Relaxed structures from a DFT study of Rh on Mo's site in free-standing monolayer 2H-MoS2

They can include metastable forms and reference structures, such as a clean host or a free molecule. Learned potentials proposed many of the starting structures, and made any amorphous part.

A slab (Mo35RhS72, charge -1, net moment 2 μB), relaxed in r2SCAN+rVV10:
108
Lattice="19.0338 0 0 -9.5169 16.4837 0 0 0 19" pbc="T T F"
S 7.73 15.453 7.755
S 6.295 12.771 7.919
S 4.69 15.549 7.919
S 6.328 1.83 8.031
S 9.505 1.831 7.994
S 12.682 1.835 7.966
S 15.889 1.86 7.955
S -1.57 4.611 8.007
S 1.587 4.579 8.042
S 4.749 4.565 8.031
S 7.922 4.573 8.003
S 11.1 4.58 7.983
S 14.282 4.589 7.98
S -3.167 7.335 7.991
S 0.003 7.33 8.01
S 3.167 7.32 8.008
S 6.338 7.316 7.995
S 9.517 7.322 7.983
S 12.692 7.328 7.983
S -4.748 10.073 7.991
S -1.586 10.073 7.996
S 1.575 10.064 7.99
S 4.741 10.055 7.975
S 7.93 10.065 7.967
S 11.115 10.073 7.98
S -6.309 12.818 8.008
S -3.167 12.821 8.01
S -0.013 12.815 7.99
S 3.136 12.799 7.958
S 9.555 12.83 7.956
S -4.757 15.567 8.042
S -1.594 15.566 8.008
S 1.561 15.561 7.975
S -0.012 1.814 8.139
S 3.149 1.818 8.096
S -7.95 15.566 8.14
Mo 7.895 13.719 9.412
Mo 6.311 16.46 9.41
Mo 11.104 2.746 9.535
Mo 14.275 2.743 9.517
Mo -3.174 5.512 9.55
Mo 9.519 5.495 9.543
Mo 12.69 5.495 9.536
Mo -4.757 8.242 9.544
Mo 4.757 8.244 9.549
Mo 7.931 8.243 9.535
Mo 11.104 8.242 9.536
Mo -6.33 10.978 9.55
Mo 3.163 10.985 9.534
Mo 6.329 10.977 9.515
Mo 9.513 10.99 9.518
Mo 1.578 13.73 9.533
Mo 4.733 13.721 9.484
Mo 0.002 16.48 9.549
Mo 3.154 16.476 9.515
Mo 4.762 2.749 9.605
Mo 7.933 2.747 9.564
Mo -1.613 2.812 9.58
Mo 0.002 5.52 9.583
Mo 3.176 5.511 9.584
Mo 6.346 5.496 9.564
Mo -1.587 8.25 9.556
Mo 1.586 8.25 9.561
Mo -3.166 10.984 9.556
Mo -0.001 10.988 9.55
Mo -7.889 13.681 9.58
Mo -4.734 13.725 9.583
Mo -1.578 13.731 9.561
Mo -3.156 16.478 9.584
Mo 1.576 2.81 9.65
Mo -6.294 16.443 9.65
Rh 0.412 0.237 9.831
S 8.022 15.621 10.872
S 6.347 12.842 11.027
S 4.779 15.559 11.027
S 6.366 1.832 11.138
S 9.533 1.831 11.104
S 12.697 1.822 11.077
S 15.852 1.775 11.05
S -1.61 4.627 11.136
S 4.77 4.597 11.138
S 7.942 4.585 11.111
S 11.109 4.577 11.092
S 14.271 4.566 11.087
S -3.181 7.336 11.107
S 6.352 7.34 11.104
S 9.518 7.331 11.092
S 12.685 7.323 11.093
S -0.003 7.355 11.125
S 3.18 7.353 11.122
S -4.754 10.06 11.107
S -1.582 10.075 11.112
S 1.59 10.085 11.107
S 4.759 10.086 11.091
S 7.926 10.084 11.077
S 11.09 10.076 11.087
S -6.315 12.776 11.136
S -3.148 12.802 11.125
S 0.013 12.817 11.107
S 3.178 12.823 11.077
S 9.464 12.84 11.052
S -1.559 15.56 11.122
S 1.598 15.561 11.091
S 3.191 1.842 11.18
S -0.02 1.988 11.245
S 1.595 4.65 11.168
S -7.804 15.472 11.245
S -4.691 15.539 11.168

A slab (Mo35RhS72, charge -1, net moment 4 μB), relaxed in r2SCAN+rVV10:
108
Lattice="19.0338 0 0 -9.5169 16.4837 0 0 0 19" pbc="T T F"
S 3.183 1.837 7.948
S 6.352 1.831 7.945
S 9.521 1.831 7.945
S 12.691 1.827 7.946
S -0.005 1.878 7.947
S -1.585 4.609 7.936
S 1.59 4.603 7.938
S 4.763 4.585 7.945
S 7.935 4.58 7.946
S 11.107 4.578 7.946
S 14.278 4.577 7.946
S -3.173 7.333 7.944
S 0 7.34 7.942
S 3.172 7.333 7.942
S 6.347 7.329 7.945
S 9.519 7.328 7.946
S 12.69 7.326 7.945
S -4.753 10.069 7.944
S -1.585 10.074 7.942
S 1.582 10.074 7.942
S 4.75 10.069 7.943
S 7.929 10.076 7.946
S 11.104 10.075 7.947
S -6.319 12.806 7.937
S -3.16 12.813 7.943
S -0.002 12.816 7.943
S 3.156 12.811 7.943
S 6.316 12.804 7.936
S -7.892 15.538 7.947
S 4.729 15.55 7.936
S -4.735 15.558 7.939
S -1.58 15.563 7.943
S 1.578 15.561 7.943
S 15.872 1.821 7.954
S 9.514 12.834 7.954
S 7.893 15.546 7.959
Mo 3.224 -0.001 9.499
Rh 0.225 0.129 9.499
Mo 7.937 2.748 9.5
Mo 11.106 2.746 9.5
Mo 14.277 2.745 9.5
Mo -1.596 2.801 9.499
Mo 1.612 2.792 9.498
Mo 4.768 2.752 9.499
Mo -3.171 5.506 9.5
Mo 0.001 5.516 9.499
Mo 3.174 5.508 9.499
Mo 6.348 5.499 9.5
Mo 9.52 5.496 9.5
Mo 12.692 5.495 9.5
Mo -4.757 8.242 9.501
Mo -1.586 8.249 9.5
Mo 1.586 8.248 9.5
Mo 4.756 8.243 9.5
Mo 7.932 8.244 9.5
Mo 11.106 8.243 9.501
Mo -6.334 10.983 9.501
Mo -3.166 10.985 9.501
Mo -0.002 10.987 9.501
Mo 3.163 10.984 9.501
Mo 6.329 10.98 9.5
Mo 9.516 10.991 9.501
Mo -7.891 13.7 9.5
Mo -4.74 13.726 9.501
Mo -1.581 13.732 9.501
Mo 1.577 13.73 9.501
Mo 4.735 13.723 9.5
Mo 7.886 13.701 9.5
Mo -3.16 16.477 9.5
Mo 0 16.48 9.501
Mo 3.157 16.474 9.5
Mo 6.29 16.461 9.5
S 3.183 1.838 11.05
S 15.873 1.821 11.045
S 9.514 12.834 11.046
S 7.894 15.547 11.038
S 6.352 1.832 11.054
S 9.521 1.831 11.055
S 12.691 1.828 11.055
S -0.005 1.879 11.05
S -1.585 4.608 11.063
S 1.59 4.602 11.06
S 4.762 4.585 11.054
S 7.934 4.58 11.054
S 11.106 4.578 11.055
S 14.278 4.577 11.054
S -3.172 7.332 11.057
S 0.001 7.339 11.057
S 3.172 7.332 11.057
S 6.346 7.329 11.055
S 9.519 7.328 11.055
S 12.69 7.326 11.056
S -4.753 10.069 11.058
S -1.585 10.073 11.059
S 1.582 10.073 11.059
S 4.75 10.069 11.058
S 7.929 10.076 11.055
S 11.104 10.075 11.055
S -6.319 12.806 11.064
S -3.161 12.814 11.058
S -0.002 12.816 11.059
S 3.157 12.811 11.059
S 6.316 12.805 11.064
S -7.892 15.539 11.051
S 4.73 15.55 11.064
S -4.735 15.559 11.061
S -1.58 15.564 11.058
S 1.578 15.562 11.058

A slab (Mo35RhS72, charge -1, net moment 2 μB), relaxed in HSE06:
108
Lattice="18.902 0 0 -9.451 16.3696 0 0 0 19" pbc="T T F"
S 7.67 15.342 7.764
S 6.25 12.682 7.929
S 4.656 15.441 7.93
S 6.284 1.817 8.039
S 9.439 1.818 8.003
S 12.593 1.822 7.977
S 15.777 1.849 7.967
S 4.716 4.533 8.038
S 7.867 4.542 8.011
S 11.023 4.548 7.992
S -1.561 4.581 8.017
S 1.576 4.551 8.049
S 14.182 4.558 7.99
S -3.145 7.286 8
S 0.003 7.281 8.018
S 3.145 7.271 8.016
S 6.294 7.265 8.003
S 9.451 7.271 7.992
S 12.604 7.277 7.992
S -4.714 10.003 8.001
S -1.574 10.004 8.005
S 1.564 9.996 7.999
S 4.708 9.986 7.984
S 7.875 9.994 7.976
S 11.039 10.002 7.99
S -6.264 12.727 8.018
S -3.144 12.732 8.019
S -0.012 12.726 7.999
S 3.115 12.712 7.968
S 9.49 12.739 7.967
S -4.721 15.458 8.05
S -1.582 15.458 8.016
S 1.551 15.454 7.985
S -0.013 1.809 8.147
S 3.126 1.804 8.104
S -7.891 15.455 8.148
Mo 7.839 13.62 9.416
Mo 6.263 16.347 9.415
Mo 11.026 2.728 9.537
Mo 14.174 2.726 9.52
Mo 9.452 5.457 9.544
Mo 12.601 5.457 9.537
Mo -4.724 8.186 9.545
Mo 4.724 8.188 9.55
Mo 7.876 8.185 9.536
Mo 11.027 8.184 9.537
Mo 3.142 10.909 9.535
Mo 6.286 10.9 9.517
Mo 9.448 10.912 9.52
Mo 1.568 13.636 9.535
Mo 4.701 13.627 9.487
Mo 3.132 16.363 9.518
Mo 4.729 2.73 9.604
Mo 7.878 2.728 9.564
Mo -1.602 2.796 9.583
Mo 1.565 2.795 9.649
Mo -3.154 5.476 9.552
Mo 0.002 5.485 9.583
Mo 3.154 5.475 9.583
Mo 6.301 5.458 9.564
Mo -1.576 8.194 9.558
Mo 1.575 8.195 9.561
Mo -6.286 10.9 9.552
Mo -3.143 10.908 9.558
Mo 0 10.913 9.552
Mo -7.832 13.585 9.583
Mo -4.699 13.629 9.584
Mo -1.567 13.636 9.562
Mo -6.248 16.327 9.65
Mo -3.133 16.363 9.584
Mo 0.002 16.366 9.551
Rh 0.411 0.237 9.83
S 7.965 15.511 10.865
S 15.741 1.763 11.044
S 9.397 12.749 11.045
S 6.302 12.751 11.023
S 4.743 15.451 11.024
S 6.321 1.819 11.13
S 9.466 1.818 11.097
S 12.607 1.81 11.071
S 11.031 4.545 11.086
S 14.171 4.536 11.081
S -1.599 4.6 11.13
S 4.737 4.565 11.13
S 7.886 4.553 11.104
S -3.159 7.287 11.101
S -0.003 7.306 11.118
S 3.158 7.303 11.114
S 6.308 7.288 11.096
S 9.452 7.28 11.086
S 12.597 7.273 11.087
S -4.72 9.99 11.101
S -1.57 10.006 11.106
S 1.58 10.016 11.1
S 4.726 10.016 11.084
S 7.871 10.013 11.07
S 11.014 10.004 11.081
S -6.268 12.685 11.13
S -3.125 12.714 11.119
S 0.013 12.729 11.1
S 3.156 12.735 11.071
S -1.547 15.453 11.115
S 1.586 15.454 11.085
S 3.168 1.829 11.169
S -0.02 1.981 11.236
S 1.584 4.622 11.16
S -7.746 15.361 11.236
S -4.656 15.43 11.161

A slab (Mo35RhS72, charge -1, net moment 4 μB), relaxed in HSE06:
108
Lattice="18.902 0 0 -9.451 16.3696 0 0 0 19" pbc="T T F"
S -1.574 4.576 7.945
S 1.58 4.573 7.947
S -1.574 10.004 7.95
S 1.571 10.004 7.95
S -6.275 12.718 7.946
S -0.002 12.728 7.95
S 3.134 12.722 7.95
S 6.271 12.714 7.944
S 4.695 15.443 7.944
S -4.7 15.452 7.947
S 3.163 1.826 7.958
S 6.309 1.819 7.954
S 9.455 1.818 7.953
S 12.602 1.815 7.954
S 15.762 1.811 7.963
S -0.004 1.866 7.958
S 7.88 4.549 7.953
S 11.029 4.547 7.954
S 14.179 4.547 7.954
S 4.73 4.554 7.954
S -3.15 7.282 7.951
S 0 7.289 7.95
S 3.151 7.283 7.951
S 6.303 7.279 7.953
S 9.453 7.278 7.953
S 12.602 7.276 7.953
S -4.719 10 7.951
S 4.716 9.999 7.95
S 7.873 10.006 7.954
S 11.027 10.006 7.954
S -3.139 12.725 7.95
S 9.449 12.744 7.963
S -7.836 15.433 7.957
S 7.828 15.433 7.961
S -1.568 15.456 7.951
S 1.567 15.454 7.95
Mo 3.206 0 9.5
Rh 0.207 0.117 9.5
Mo 4.737 2.735 9.5
Mo 7.882 2.729 9.5
Mo 11.029 2.728 9.5
Mo 14.177 2.727 9.5
Mo -1.586 2.78 9.5
Mo 1.603 2.776 9.5
Mo -3.15 5.469 9.5
Mo 0.001 5.478 9.5
Mo 3.153 5.472 9.5
Mo 6.305 5.461 9.5
Mo 9.454 5.458 9.5
Mo 12.604 5.458 9.5
Mo -4.724 8.186 9.5
Mo -1.575 8.192 9.5
Mo 1.575 8.192 9.5
Mo 4.723 8.186 9.5
Mo 7.877 8.187 9.5
Mo 11.029 8.186 9.5
Mo -6.289 10.907 9.5
Mo -3.144 10.909 9.5
Mo -0.002 10.912 9.5
Mo 3.141 10.908 9.5
Mo 6.285 10.903 9.5
Mo 9.45 10.914 9.5
Mo -7.837 13.607 9.5
Mo -4.706 13.632 9.5
Mo -1.569 13.637 9.5
Mo 1.566 13.636 9.5
Mo 4.702 13.627 9.5
Mo 7.83 13.605 9.5
Mo 6.246 16.348 9.5
Mo -3.136 16.364 9.5
Mo 0 16.367 9.5
Mo 3.134 16.361 9.5
S 3.163 1.826 11.041
S 6.309 1.819 11.046
S 9.455 1.819 11.047
S 12.602 1.815 11.046
S 15.762 1.811 11.037
S -0.004 1.866 11.042
S 7.88 4.549 11.046
S 11.029 4.547 11.046
S 14.179 4.547 11.046
S 4.73 4.554 11.046
S -3.15 7.282 11.049
S 0 7.289 11.049
S 3.151 7.283 11.049
S 6.303 7.279 11.047
S 9.453 7.278 11.046
S 12.602 7.276 11.047
S -4.719 10 11.049
S -1.574 10.004 11.05
S 1.57 10.004 11.05
S 4.716 9.999 11.049
S 7.873 10.006 11.046
S 11.027 10.006 11.046
S -3.139 12.725 11.049
S -0.002 12.727 11.05
S 3.134 12.722 11.05
S 9.449 12.744 11.037
S -7.836 15.433 11.043
S 7.829 15.433 11.039
S -1.568 15.456 11.049
S 1.567 15.454 11.049
S -1.574 4.576 11.055
S 1.58 4.573 11.053
S -6.275 12.718 11.054
S 6.271 12.714 11.056
S 4.695 15.443 11.056
S -4.7 15.452 11.053

A slab (Mo35RhS72, charge -1), relaxed in HSE06:
108
Lattice="18.902 0 0 -9.451 16.3696 0 0 0 19" pbc="T T F"
S 7.67 15.342 7.763
S 6.246 12.679 7.928
S 4.652 15.439 7.928
S 6.286 1.817 8.043
S 9.438 1.817 8.007
S 12.589 1.82 7.977
S 15.775 1.849 7.963
S 4.717 4.534 8.043
S 7.867 4.542 8.015
S 11.021 4.548 7.995
S -1.561 4.577 8.017
S 1.579 4.557 8.05
S 14.179 4.556 7.99
S -3.147 7.283 8.002
S 0.002 7.281 8.02
S 3.145 7.272 8.02
S 6.293 7.265 8.007
S 9.449 7.271 7.995
S 12.603 7.276 7.993
S -4.717 10.003 8.002
S -1.577 10.003 8.008
S 1.562 9.995 8.003
S 4.706 9.985 7.988
S 7.871 9.992 7.977
S 11.035 10.001 7.99
S -6.268 12.729 8.018
S -3.145 12.73 8.02
S -0.014 12.725 8.003
S 3.112 12.71 7.971
S 9.49 12.737 7.963
S -4.715 15.458 8.05
S -1.581 15.457 8.02
S 1.549 15.452 7.988
S -0.002 1.821 8.135
S 3.131 1.807 8.106
S -7.874 15.458 8.136
Mo 7.836 13.622 9.412
Mo 6.264 16.344 9.411
Mo 11.026 2.727 9.539
Mo 14.171 2.722 9.519
Mo 9.452 5.457 9.548
Mo 12.601 5.456 9.539
Mo -4.726 8.184 9.547
Mo 7.875 8.185 9.539
Mo 11.026 8.184 9.539
Mo 3.14 10.909 9.539
Mo 6.284 10.9 9.519
Mo 9.444 10.912 9.519
Mo 1.566 13.634 9.539
Mo 4.698 13.625 9.488
Mo 3.13 16.362 9.519
Mo 4.731 2.731 9.608
Mo 7.879 2.728 9.569
Mo -1.603 2.784 9.575
Mo 1.566 2.801 9.648
Mo -3.155 5.47 9.551
Mo 0.002 5.484 9.584
Mo 3.155 5.477 9.587
Mo 6.302 5.459 9.569
Mo -1.578 8.192 9.56
Mo 1.573 8.194 9.565
Mo 4.723 8.188 9.554
Mo -6.291 10.902 9.551
Mo -3.146 10.907 9.56
Mo -0.003 10.911 9.555
Mo -7.842 13.589 9.576
Mo -4.701 13.629 9.584
Mo -1.568 13.635 9.565
Mo -6.242 16.325 9.649
Mo -3.13 16.363 9.588
Mo 0.002 16.365 9.554
Rh 0.442 0.255 9.817
S 7.988 15.525 10.835
S 15.742 1.765 11.042
S 6.302 12.752 11.024
S 9.4 12.75 11.043
S 4.744 15.451 11.024
S 6.322 1.819 11.134
S 9.467 1.818 11.101
S 12.607 1.808 11.072
S 11.031 4.545 11.088
S 14.17 4.532 11.081
S -1.599 4.587 11.124
S 4.737 4.566 11.134
S 7.887 4.553 11.108
S -3.161 7.282 11.101
S -0.006 7.303 11.12
S 3.157 7.304 11.119
S 6.308 7.289 11.101
S 9.452 7.281 11.088
S 12.596 7.272 11.088
S -4.725 9.991 11.101
S -1.574 10.004 11.108
S 1.577 10.015 11.104
S 4.725 10.017 11.088
S 7.87 10.014 11.073
S 11.01 10.006 11.081
S -6.278 12.691 11.124
S -3.129 12.712 11.12
S 0.011 12.727 11.104
S 3.156 12.735 11.074
S -1.547 15.451 11.119
S 1.586 15.453 11.088
S 3.169 1.83 11.169
S -0.016 1.984 11.237
S 1.583 4.624 11.162
S -7.741 15.363 11.236
S -4.654 15.429 11.163

A slab (Mo35RhS72, charge -2, net moment 1 μB), relaxed in r2SCAN+rVV10:
108
Lattice="19.0338 0 0 -9.5169 16.4837 0 0 0 19" pbc="T T F"
S 6.262 12.761 7.844
S 9.514 12.807 7.844
S -7.785 15.53 7.786
S 7.736 15.483 7.751
S 6.345 1.842 7.936
S 9.521 1.834 7.928
S 12.701 1.839 7.933
S 4.752 4.589 7.944
S 7.931 4.577 7.929
S 11.112 4.575 7.929
S 14.292 4.576 7.943
S -3.158 7.316 7.93
S -0.001 7.313 7.945
S 3.157 7.318 7.928
S 6.337 7.317 7.917
S 9.52 7.317 7.91
S 12.7 7.315 7.917
S 4.727 10.047 7.896
S -4.738 10.056 7.9
S -1.581 10.061 7.915
S 1.569 10.059 7.914
S 7.919 10.057 7.881
S 11.114 10.061 7.884
S -6.286 12.785 7.852
S -3.149 12.811 7.899
S -0.007 12.812 7.908
S 3.131 12.802 7.893
S -4.703 15.57 7.879
S -1.574 15.568 7.914
S 1.567 15.565 7.913
S 4.688 15.556 7.878
S 3.154 1.884 7.964
S 15.911 1.862 7.968
S -1.561 4.552 7.995
S 1.573 4.56 7.993
S 0.016 1.661 8.199
Rh 9.469 15.891 9.202
Mo 3.278 0.031 9.444
Mo -6.33 10.983 9.438
Mo 6.319 10.969 9.434
Mo 9.514 10.991 9.413
Mo -7.858 13.727 9.371
Mo -4.739 13.728 9.439
Mo 4.72 13.712 9.434
Mo 7.833 13.701 9.362
Mo 6.249 16.471 9.435
Mo 7.939 2.747 9.485
Mo 11.107 2.744 9.484
Mo 14.283 2.749 9.501
Mo 4.769 2.764 9.503
Mo -3.168 5.509 9.505
Mo 0.004 5.516 9.538
Mo 3.173 5.518 9.506
Mo 6.349 5.5 9.485
Mo 9.521 5.495 9.476
Mo 12.695 5.494 9.485
Mo -4.752 8.242 9.472
Mo -1.585 8.249 9.488
Mo 1.582 8.249 9.487
Mo 4.75 8.241 9.471
Mo 7.93 8.244 9.456
Mo 11.107 8.244 9.457
Mo -3.165 10.985 9.461
Mo -0.005 10.987 9.471
Mo 3.155 10.98 9.459
Mo -1.58 13.732 9.466
Mo 1.57 13.728 9.464
Mo -3.153 16.471 9.472
Mo 0 16.479 9.477
Mo 3.15 16.47 9.47
Mo -1.569 2.77 9.609
Mo 1.615 2.78 9.606
S 9.509 12.857 10.917
S -7.949 15.62 10.859
S 7.899 15.556 10.884
S 6.361 1.823 11.039
S 9.522 1.827 11.037
S 12.687 1.818 11.038
S 7.939 4.583 11.036
S 11.105 4.58 11.036
S -3.177 7.345 11.045
S 3.176 7.35 11.047
S 6.351 7.342 11.025
S 9.519 7.34 11.016
S 12.686 7.338 11.025
S -4.761 10.082 11.014
S -1.591 10.084 11.032
S 1.581 10.083 11.031
S 4.752 10.076 11.013
S 7.935 10.093 10.986
S 11.094 10.096 10.988
S -6.346 12.828 10.982
S -3.173 12.817 11.011
S -0.005 12.816 11.027
S 3.159 12.809 11.011
S 6.323 12.806 10.977
S -4.735 15.545 11.023
S 4.726 15.531 11.013
S -1.58 15.556 11.032
S 1.577 15.554 11.03
S 3.212 1.811 11.069
S 15.853 1.786 11.058
S -1.598 4.633 11.1
S 1.609 4.638 11.103
S 4.771 4.596 11.054
S 14.273 4.581 11.052
S -0.001 7.36 11.063
S 0.014 2.027 11.249

A slab (Mo35RhS72, charge -2, net moment 3 μB), relaxed in r2SCAN+rVV10:
108
Lattice="19.0338 0 0 -9.5169 16.4837 0 0 0 19" pbc="T T F"
S 6.347 1.827 7.947
S 9.513 1.83 7.947
S 12.672 1.828 7.948
S 15.831 1.844 7.95
S -1.597 4.609 7.926
S 1.576 4.579 7.943
S 4.753 4.578 7.947
S 7.926 4.581 7.947
S 11.098 4.584 7.948
S 14.267 4.591 7.949
S -3.172 7.335 7.943
S 0 7.331 7.946
S 3.168 7.325 7.944
S 6.343 7.332 7.947
S 9.514 7.336 7.947
S 12.686 7.335 7.946
S -4.743 10.066 7.943
S -1.576 10.068 7.941
S 1.587 10.07 7.943
S 4.753 10.073 7.945
S 7.93 10.089 7.948
S 11.103 10.084 7.947
S -6.293 12.791 7.934
S -3.142 12.803 7.941
S 0.008 12.81 7.942
S 3.163 12.814 7.944
S 6.321 12.823 7.936
S -7.818 15.499 7.92
S -4.703 15.544 7.937
S -1.567 15.556 7.942
S 1.581 15.558 7.942
S 4.733 15.561 7.933
S -0.048 1.835 7.975
S 3.172 1.823 7.954
S 9.522 12.858 7.962
S 7.933 15.601 7.998
Mo 15.78 0.026 9.501
Rh 0.395 0.089 9.5
Mo 4.758 2.744 9.5
Mo 7.929 2.746 9.5
Mo 11.093 2.75 9.501
Mo 1.583 2.768 9.5
Mo 14.251 2.755 9.501
Mo 17.367 2.819 9.501
Mo -3.169 5.515 9.501
Mo -0.011 5.504 9.5
Mo 3.163 5.496 9.5
Mo 6.34 5.499 9.5
Mo 9.512 5.501 9.5
Mo 12.682 5.506 9.501
Mo -4.755 8.244 9.501
Mo -1.584 8.246 9.501
Mo 1.586 8.244 9.5
Mo 4.753 8.243 9.5
Mo 7.928 8.253 9.5
Mo 11.102 8.252 9.501
Mo -6.323 10.978 9.501
Mo -3.154 10.979 9.501
Mo 0.005 10.982 9.501
Mo 3.166 10.985 9.501
Mo 6.331 10.993 9.501
Mo 9.518 11.005 9.501
Mo -7.85 13.695 9.5
Mo -4.715 13.712 9.5
Mo -1.568 13.725 9.501
Mo 1.582 13.729 9.501
Mo 4.739 13.734 9.501
Mo 7.881 13.725 9.501
Mo -6.261 16.453 9.5
Mo -3.143 16.468 9.5
Mo 0.004 16.477 9.501
Mo 3.153 16.468 9.501
S -0.047 1.835 11.026
S 3.172 1.823 11.046
S 9.522 12.858 11.039
S 7.933 15.601 11.004
S 6.347 1.827 11.053
S 9.513 1.83 11.055
S 12.672 1.828 11.055
S 15.832 1.844 11.053
S -1.596 4.609 11.075
S 1.576 4.579 11.057
S 4.753 4.577 11.052
S 7.926 4.581 11.053
S 11.098 4.584 11.054
S 14.267 4.592 11.053
S -3.172 7.335 11.059
S 0.001 7.331 11.055
S 3.168 7.324 11.056
S 6.343 7.331 11.054
S 9.514 7.336 11.053
S 12.686 7.335 11.055
S -4.743 10.066 11.058
S -1.576 10.068 11.06
S 1.587 10.069 11.059
S 4.753 10.073 11.056
S 7.93 10.089 11.053
S 11.103 10.084 11.054
S -6.293 12.791 11.067
S -3.142 12.803 11.061
S 0.008 12.81 11.06
S 3.163 12.814 11.058
S 6.321 12.822 11.066
S -7.818 15.5 11.08
S -4.703 15.545 11.063
S -1.567 15.557 11.06
S 1.58 15.558 11.06
S 4.733 15.561 11.07

A slab (Mo35RhS72, charge -2, net moment 1 μB), relaxed in HSE06:
108
Lattice="18.902 0 0 -9.451 16.3696 0 0 0 19" pbc="T T F"
S -7.744 15.438 7.81
S 7.662 15.358 7.753
S 6.307 1.83 7.947
S 9.459 1.822 7.938
S 12.616 1.825 7.943
S 7.88 4.547 7.94
S 11.038 4.543 7.939
S -3.136 7.264 7.942
S 3.137 7.27 7.94
S 6.295 7.267 7.928
S 9.456 7.266 7.921
S 12.614 7.264 7.928
S -4.707 9.988 7.912
S -1.571 9.992 7.926
S 1.557 9.988 7.925
S 4.692 9.974 7.906
S 7.865 9.987 7.891
S 11.038 9.992 7.895
S -6.247 12.704 7.865
S -3.128 12.723 7.91
S -0.008 12.722 7.919
S 3.105 12.709 7.902
S 6.209 12.664 7.852
S 9.449 12.721 7.855
S 4.65 15.444 7.89
S -4.664 15.463 7.886
S -1.559 15.459 7.924
S 1.556 15.456 7.923
S 15.809 1.846 7.979
S 3.141 1.881 7.976
S -1.546 4.519 8.006
S 1.569 4.538 8.001
S 14.197 4.542 7.953
S 4.724 4.561 7.957
S 0 7.263 7.957
S 0.032 1.656 8.209
Rh 9.372 15.8 9.197
Mo 3.265 0.033 9.444
Mo -6.288 10.911 9.441
Mo 6.273 10.889 9.436
Mo 9.449 10.914 9.415
Mo -7.811 13.637 9.376
Mo -4.707 13.636 9.442
Mo 4.682 13.611 9.435
Mo 7.771 13.594 9.362
Mo 6.21 16.345 9.433
Mo 4.745 2.749 9.506
Mo 7.89 2.73 9.488
Mo 11.035 2.726 9.486
Mo 14.188 2.726 9.502
Mo -3.144 5.469 9.508
Mo 0.007 5.48 9.541
Mo 3.155 5.486 9.511
Mo 6.31 5.465 9.489
Mo 9.459 5.458 9.479
Mo 12.61 5.456 9.487
Mo -4.719 8.186 9.475
Mo -1.574 8.192 9.491
Mo 1.571 8.193 9.492
Mo 4.718 8.184 9.474
Mo 7.878 8.188 9.458
Mo 11.032 8.188 9.459
Mo -3.144 10.91 9.464
Mo -0.006 10.911 9.474
Mo 3.131 10.902 9.462
Mo -1.568 13.637 9.468
Mo 1.558 13.632 9.467
Mo -3.125 16.356 9.475
Mo 0.002 16.365 9.48
Mo 3.126 16.356 9.472
Mo -1.551 2.751 9.612
Mo 1.619 2.779 9.608
S -7.91 15.533 10.841
S 9.441 12.77 10.909
S 7.829 15.429 10.881
S 6.324 1.81 11.033
S 9.461 1.815 11.032
S 12.603 1.805 11.032
S 15.749 1.766 11.049
S 11.032 4.549 11.03
S 14.178 4.547 11.045
S 4.744 4.568 11.05
S 7.888 4.552 11.031
S -3.155 7.294 11.039
S 3.156 7.303 11.044
S 6.31 7.293 11.02
S 9.456 7.29 11.011
S 12.6 7.287 11.019
S -4.73 10.014 11.008
S -1.581 10.015 11.027
S 1.569 10.014 11.027
S 4.718 10.005 11.008
S 7.881 10.024 10.98
S 11.018 10.027 10.982
S -6.306 12.746 10.976
S -3.153 12.73 11.005
S -0.006 12.727 11.021
S 3.134 12.718 11.006
S 6.272 12.71 10.971
S -4.698 15.439 11.019
S -1.566 15.448 11.027
S 1.566 15.445 11.025
S 4.691 15.42 11.003
S 3.201 1.801 11.062
S -1.583 4.6 11.094
S 1.603 4.617 11.104
S -0.001 7.311 11.058
S 0.024 2.022 11.247
